Relaxed structures: P-4m2 InGaAs2(100) [zincblende (110)] on P-3m1 Ba3MgNb2O9(11-20)

3 cells of InGaAs2(100) on 1 of Ba3MgNb2O9(11-20), with [011] along [0001]; the film is strained by −1.2% and −2.7% in the plane and +1.6% along its normal. The learned potential PET-MAD placed the film on the substrate, for up to three pairs of terminations. DFT then relaxed up to 6 Å on each side of the interface, with the rest of the substrate held and the rest of the film rigid, and the same atoms of each slab alone.

The interface (36 As, 21 Ba, 18 Ga, 18 In, 7 Mg, 14 Nb and 63 O atoms), relaxed in r2SCAN+rVV10:
177
Lattice="7.0718 0 0 0 9.9798 0 0 0 60.48" pbc="T T F"
O 4.806 4.136 7.73
O 2.356 5.951 7.809
O 0.17 2.381 8.017
Ba 2.38 3.408 8.738
Nb 5.79 3.184 8.906
O 4.673 1.572 9.003
O 2.204 8.438 9.019
O 0.069 5.145 9.139
Ba 4.766 6.402 9.066
Ba 0.015 0.077 9.213
Nb 1.397 6.604 9.193
Mg 3.486 9.957 9.386
O 7.027 7.564 10.439
O 2.245 0.911 10.526
O 4.799 4.097 10.464
O 4.769 9.073 10.525
O 2.428 5.938 10.573
O 6.997 2.426 10.681
Ba 7.038 4.958 11.936
Nb 1.239 1.742 11.971
Ba 4.705 1.726 11.975
O 2.304 3.313 11.987
Mg 3.589 4.96 11.968
O 4.804 6.685 11.995
Nb 5.828 8.313 11.981
O 0.001 9.942 11.987
Ba 2.358 8.35 12.065
O 2.307 0.854 13.385
O 0 2.495 13.424
O 0 7.485 13.424
O 4.765 9.126 13.385
O 4.765 4.136 13.463
O 2.307 5.844 13.463
Ba 0 0 14.865
Mg 3.536 0 14.865
O 4.765 1.708 14.865
Ba 2.356 3.327 14.865
Nb 5.804 3.327 14.865
O 0 4.99 14.865
Nb 1.267 6.653 14.865
Ba 4.716 6.653 14.865
O 2.307 8.271 14.865
O 2.307 0.854 16.344
O 0 2.495 16.305
O 4.765 4.136 16.266
O 2.307 5.844 16.266
O 0 7.485 16.305
O 4.765 9.126 16.344
O 0 0 17.745
Nb 1.267 1.663 17.745
Ba 4.716 1.663 17.745
O 2.307 3.282 17.745
Ba 0 4.99 17.745
Mg 3.536 4.99 17.745
O 4.765 6.698 17.745
Ba 2.356 8.316 17.745
Nb 5.804 8.316 17.745
O 2.307 0.854 19.147
O 4.765 9.126 19.147
O 0 2.495 19.186
O 4.765 4.136 19.225
O 2.307 5.844 19.225
O 0 7.485 19.186
Ba 0 0 20.626
Mg 3.536 0 20.626
O 4.765 1.708 20.626
Ba 2.356 3.327 20.626
Nb 5.804 3.327 20.626
O 0 4.99 20.626
Nb 1.267 6.653 20.626
Ba 4.716 6.653 20.626
O 2.307 8.271 20.626
O 4.765 4.136 22.028
O 2.307 5.844 22.028
O 2.307 0.854 22.106
O 0 2.495 22.067
O 0 7.485 22.067
O 4.765 9.126 22.106
Nb 1.262 1.715 23.528
Ba 4.711 1.699 23.491
O 2.318 3.298 23.48
Mg 3.581 4.95 23.497
Ba 7.059 4.957 23.515
O 4.775 6.696 23.471
Ba 2.353 8.344 23.467
Nb 5.813 8.318 23.497
O 7.069 9.945 23.532
O 7.053 2.514 24.829
O 2.258 0.937 24.977
O 4.832 4.116 24.967
O 2.427 5.833 25.003
O 7.029 7.459 25.005
O 4.768 9.063 24.971
O 4.717 1.643 26.24
O 2.143 8.422 26.207
Mg 3.468 9.97 26.23
Ba 4.754 6.459 26.287
Nb 1.342 6.599 26.294
Nb 5.819 3.159 26.431
O 0.125 5.058 26.384
Ba 7.031 9.905 26.386
Ba 2.383 3.303 26.662
O 0.052 2.211 27.488
O 4.817 4.116 27.713
O 2.376 6.392 27.826
As 2.996 0.496 29.031
As 5.686 7.464 29.185
In 3.06 7.839 29.394
As 1.022 4.199 29.542
In 0.728 1.693 29.612
In 5.614 4.857 29.596
Ga 4.047 1.333 31.239
As 6.345 0.492 31.381
As 4.094 3.808 31.424
Ga 6.524 8.036 31.417
As 1.756 7.185 31.529
Ga 1.842 4.755 31.667
As 3.09 0.704 33.476
In 0.572 1.357 33.503
In 5.336 4.678 33.538
As 5.468 7.281 33.527
As 0.732 3.936 33.641
In 3.015 8.115 33.587
As 6.436 0.52 35.645
Ga 4.156 1.403 35.644
As 4.079 3.847 35.645
Ga 1.799 4.73 35.644
As 1.722 7.173 35.645
Ga 6.513 8.056 35.644
As 3.098 0.638 37.741
In 0.627 1.384 37.743
As 0.741 3.964 37.741
In 5.341 4.711 37.743
As 5.456 7.291 37.741
In 2.984 8.037 37.743
As 6.436 0.52 39.84
Ga 4.156 1.403 39.838
As 4.079 3.847 39.84
Ga 1.799 4.73 39.838
As 1.722 7.173 39.84
Ga 6.513 8.056 39.838
As 3.098 0.638 41.936
In 0.627 1.384 41.938
As 0.741 3.964 41.936
In 5.341 4.711 41.938
As 5.456 7.291 41.936
In 2.984 8.037 41.938
As 6.436 0.52 44.035
Ga 4.156 1.403 44.033
As 4.079 3.847 44.035
Ga 1.799 4.73 44.033
As 1.722 7.173 44.035
Ga 6.513 8.056 44.033
As 3.098 0.638 46.131
In 0.627 1.384 46.133
As 0.741 3.964 46.131
In 5.341 4.711 46.133
As 5.456 7.291 46.131
In 2.984 8.037 46.133
Ga 4.18 1.406 48.19
Ga 1.823 4.733 48.19
Ga 6.537 8.059 48.19
As 6.47 0.53 48.268
As 4.113 3.856 48.268
As 1.756 7.183 48.268
As 3.085 0.634 50.254
As 0.727 3.961 50.254
As 5.442 7.287 50.254
In 0.596 1.371 50.477
In 5.311 4.697 50.477
In 2.954 8.024 50.477
Ga 4.492 1.621 51.96
Ga 2.135 4.948 51.96
Ga 6.849 8.274 51.96
As 6.557 0.587 52.758
As 4.199 3.913 52.758
As 1.842 7.24 52.758

The strained slab of P-4m2 InGaAs2(100) [zincblende (110)] alone (36 As, 18 Ga and 18 In atoms), relaxed in r2SCAN+rVV10:
72
Lattice="7.0718 0 0 0 9.9798 0 0 0 38.4" pbc="T T F"
As 3.289 0.78 7.395
As 0.932 4.107 7.395
As 5.646 7.433 7.395
In 0.95 1.622 8.021
In 5.665 4.948 8.021
In 3.307 8.275 8.021
Ga 4.125 1.377 9.635
Ga 1.768 4.704 9.635
Ga 6.482 8.03 9.635
As 6.423 0.504 9.7
As 4.065 3.831 9.7
As 1.708 7.157 9.7
As 3.103 0.654 11.784
In 0.615 1.392 11.812
As 0.746 3.981 11.784
In 5.33 4.718 11.812
As 5.461 7.307 11.784
In 2.973 8.044 11.812
As 6.418 0.513 13.895
Ga 4.137 1.395 13.893
As 4.06 3.839 13.895
Ga 1.78 4.722 13.893
As 1.703 7.166 13.895
Ga 6.495 8.049 13.893
As 3.08 0.63 15.991
In 0.608 1.377 15.993
As 0.723 3.957 15.991
In 5.323 4.703 15.993
As 5.437 7.283 15.991
In 2.965 8.03 15.993
As 6.418 0.513 18.09
Ga 4.137 1.395 18.088
As 4.06 3.839 18.09
Ga 1.78 4.722 18.088
As 1.703 7.166 18.09
Ga 6.495 8.049 18.088
As 3.08 0.63 20.186
In 0.608 1.377 20.188
As 0.723 3.957 20.186
In 5.323 4.703 20.188
As 5.437 7.283 20.186
In 2.965 8.03 20.188
As 6.418 0.513 22.285
Ga 4.137 1.395 22.283
As 4.06 3.839 22.285
Ga 1.78 4.722 22.283
As 1.703 7.166 22.285
Ga 6.495 8.049 22.283
As 3.08 0.63 24.381
In 0.608 1.377 24.383
As 0.723 3.957 24.381
In 5.323 4.703 24.383
As 5.437 7.283 24.381
In 2.965 8.03 24.383
Ga 4.162 1.398 26.44
Ga 1.804 4.725 26.44
Ga 6.519 8.052 26.44
As 6.452 0.522 26.518
As 4.095 3.848 26.518
As 1.737 7.175 26.518
As 3.066 0.626 28.504
As 0.709 3.953 28.504
As 5.423 7.28 28.504
In 0.578 1.363 28.727
In 5.292 4.69 28.727
In 2.935 8.016 28.727
Ga 4.474 1.613 30.21
Ga 2.116 4.94 30.21
Ga 6.831 8.267 30.21
As 6.538 0.579 31.008
As 4.181 3.906 31.008
As 1.823 7.232 31.008

The interface (36 As, 21 Ba, 18 Ga, 18 In, 7 Mg, 14 Nb and 63 O atoms), relaxed in r2SCAN+rVV10:
177
Lattice="7.0718 0 0 0 9.9798 0 0 0 60.48" pbc="T T F"
O 4.806 4.136 7.866
O 2.356 5.951 7.945
O 0.17 2.381 8.153
Ba 2.38 3.408 8.873
Nb 5.79 3.184 9.041
O 4.673 1.572 9.138
Ba 4.766 6.402 9.201
O 2.204 8.438 9.155
Ba 0.015 0.077 9.348
O 0.069 5.145 9.275
Nb 1.397 6.604 9.329
Mg 3.486 9.957 9.521
O 4.799 4.097 10.6
O 7.027 7.564 10.574
O 2.245 0.911 10.661
O 2.428 5.938 10.709
O 4.769 9.073 10.66
O 6.997 2.426 10.817
Nb 1.239 1.742 12.107
Ba 4.705 1.726 12.11
O 2.304 3.313 12.122
Mg 3.589 4.96 12.104
Ba 7.038 4.958 12.072
O 4.804 6.685 12.131
Nb 5.828 8.313 12.117
O 0.001 9.942 12.123
Ba 2.358 8.35 12.2
O 2.307 0.854 13.52
O 4.765 9.126 13.52
O 0 2.495 13.559
O 4.765 4.136 13.598
O 2.307 5.844 13.598
O 0 7.485 13.559
Ba 0 0 15
Mg 3.536 0 15
O 4.765 1.708 15
Ba 2.356 3.327 15
Nb 5.804 3.327 15
O 0 4.99 15
Nb 1.267 6.653 15
Ba 4.716 6.653 15
O 2.307 8.271 15
O 0 2.495 16.44
O 4.765 4.136 16.401
O 2.307 5.844 16.401
O 0 7.485 16.44
O 2.307 0.854 16.479
O 4.765 9.126 16.479
O 0 0 17.881
Nb 1.267 1.663 17.881
Ba 4.716 1.663 17.881
O 2.307 3.282 17.881
Ba 0 4.99 17.881
Mg 3.536 4.99 17.881
O 4.765 6.698 17.881
Ba 2.356 8.316 17.881
Nb 5.804 8.316 17.881
O 2.307 0.854 19.282
O 0 2.495 19.321
O 0 7.485 19.321
O 4.765 9.126 19.282
O 4.765 4.136 19.36
O 2.307 5.844 19.36
Ba 0 0 20.762
Mg 3.536 0 20.762
O 4.765 1.708 20.762
Ba 2.356 3.327 20.762
Nb 5.804 3.327 20.762
O 0 4.99 20.762
Nb 1.267 6.653 20.762
Ba 4.716 6.653 20.762
O 2.307 8.271 20.762
O 2.307 0.854 22.241
O 0 2.495 22.202
O 4.765 4.136 22.163
O 2.307 5.844 22.163
O 0 7.485 22.202
O 4.765 9.126 22.241
Ba 4.717 1.698 23.632
O 2.312 3.302 23.609
Mg 3.572 4.949 23.633
O 4.768 6.696 23.601
Ba 2.354 8.338 23.589
Nb 5.814 8.319 23.63
Nb 1.262 1.704 23.653
Ba 7.065 4.959 23.66
O 7.07 9.954 23.668
O 0.011 2.526 25.01
O 2.282 0.948 25.082
O 4.815 4.101 25.132
O 7.02 7.439 25.138
O 4.781 9.07 25.098
O 2.426 5.805 25.204
O 2.131 8.421 26.214
Mg 3.465 9.966 26.35
O 4.733 1.659 26.374
Ba 4.733 6.454 26.376
O 0.127 5.066 26.499
Nb 1.321 6.635 26.454
Nb 5.843 3.162 26.579
Ba 7.024 9.885 26.566
Ba 2.399 3.266 26.697
O 0.018 2.158 27.694
O 4.915 4.146 27.923
O 2.301 6.652 28.065
As 2.819 0.422 28.969
As 5.589 7.419 29.163
Ga 3.105 7.888 29.39
Ga 0.778 1.844 29.547
As 0.993 4.22 29.46
Ga 5.725 4.919 29.53
In 4.129 1.427 31.131
As 6.646 0.769 31.402
As 4.444 4.036 31.436
In 6.656 8.164 31.408
As 2.071 7.434 31.55
In 2.014 4.878 31.658
As 3.035 0.693 33.437
Ga 0.709 1.487 33.506
Ga 5.469 4.796 33.53
As 5.4 7.262 33.508
As 0.659 3.914 33.605
Ga 3.148 8.239 33.574
As 6.757 0.761 35.621
In 4.285 1.508 35.623
As 4.399 4.088 35.621
In 1.928 4.834 35.623
As 2.042 7.414 35.621
In 6.642 8.161 35.623
As 3.023 0.644 37.72
Ga 0.742 1.526 37.718
As 0.665 3.97 37.72
Ga 5.457 4.853 37.718
As 5.38 7.297 37.72
Ga 3.1 8.18 37.718
As 6.757 0.761 39.816
In 4.285 1.508 39.818
As 4.399 4.088 39.816
In 1.928 4.834 39.818
As 2.042 7.414 39.816
In 6.642 8.161 39.818
As 3.023 0.644 41.915
Ga 0.742 1.526 41.914
As 0.665 3.97 41.915
Ga 5.457 4.853 41.914
As 5.38 7.297 41.915
Ga 3.1 8.18 41.914
As 6.757 0.761 44.011
In 4.285 1.508 44.013
As 4.399 4.088 44.011
In 1.928 4.834 44.013
As 2.042 7.414 44.011
In 6.642 8.161 44.013
As 3.023 0.644 46.11
Ga 0.742 1.526 46.108
As 0.665 3.97 46.11
Ga 5.457 4.853 46.108
As 5.38 7.297 46.11
Ga 3.1 8.18 46.108
As 6.771 0.787 48.216
In 4.288 1.526 48.189
As 4.414 4.114 48.216
In 1.931 4.853 48.189
As 2.056 7.441 48.216
In 6.645 8.179 48.189
As 3.021 0.642 50.303
As 0.664 3.968 50.303
As 5.379 7.295 50.303
Ga 0.73 1.519 50.365
Ga 5.445 4.846 50.365
Ga 3.087 8.172 50.365
In 4.626 1.765 51.97
In 2.269 5.092 51.97
In 6.984 8.418 51.97
As 6.962 0.922 52.612
As 4.605 4.249 52.612
As 2.247 7.575 52.612

The strained slab of P-4m2 InGaAs2(100) [zincblende (110)] alone (36 As, 18 Ga and 18 In atoms), relaxed in r2SCAN+rVV10:
72
Lattice="7.0718 0 0 0 9.9798 0 0 0 38.4" pbc="T T F"
As 3.115 0.701 7.396
As 0.758 4.027 7.396
As 5.473 7.354 7.396
Ga 1.05 1.736 8.195
Ga 5.765 5.063 8.195
Ga 3.408 8.39 8.195
In 4.225 1.484 9.673
In 1.868 4.81 9.673
In 6.582 8.137 9.673
As 6.71 0.744 9.898
As 4.353 4.071 9.898
As 1.995 7.397 9.898
As 3.028 0.644 11.876
As 0.671 3.97 11.876
As 5.386 7.297 11.876
Ga 0.736 1.52 11.963
Ga 5.451 4.847 11.963
Ga 3.094 8.173 11.963
As 6.724 0.757 14.017
In 4.253 1.504 14.019
As 4.367 4.084 14.017
In 1.896 4.83 14.019
As 2.01 7.41 14.017
In 6.61 8.157 14.019
As 2.991 0.64 16.116
Ga 0.71 1.523 16.115
As 0.633 3.966 16.116
Ga 5.425 4.849 16.115
As 5.348 7.293 16.116
Ga 3.067 8.176 16.115
As 6.724 0.757 18.212
In 4.253 1.504 18.214
As 4.367 4.084 18.212
In 1.896 4.83 18.214
As 2.01 7.41 18.212
In 6.61 8.157 18.214
As 2.991 0.64 20.311
Ga 0.71 1.523 20.309
As 0.633 3.966 20.311
Ga 5.425 4.849 20.309
As 5.348 7.293 20.311
Ga 3.067 8.176 20.309
As 6.724 0.757 22.407
In 4.253 1.504 22.409
As 4.367 4.084 22.407
In 1.896 4.83 22.409
As 2.01 7.41 22.407
In 6.61 8.157 22.409
As 2.991 0.64 24.506
Ga 0.71 1.523 24.505
As 0.633 3.966 24.506
Ga 5.425 4.849 24.505
As 5.348 7.293 24.506
Ga 3.067 8.176 24.505
As 6.739 0.783 26.612
In 4.256 1.522 26.585
As 4.382 4.11 26.612
In 1.899 4.849 26.585
As 2.024 7.437 26.612
In 6.613 8.175 26.585
As 2.989 0.638 28.698
As 0.632 3.964 28.698
As 5.346 7.291 28.698
Ga 0.698 1.515 28.761
Ga 5.413 4.842 28.761
Ga 3.055 8.168 28.761
In 4.594 1.761 30.366
In 2.237 5.088 30.366
In 6.952 8.414 30.366
As 6.93 0.918 31.008
As 4.573 4.245 31.008
As 2.215 7.572 31.008
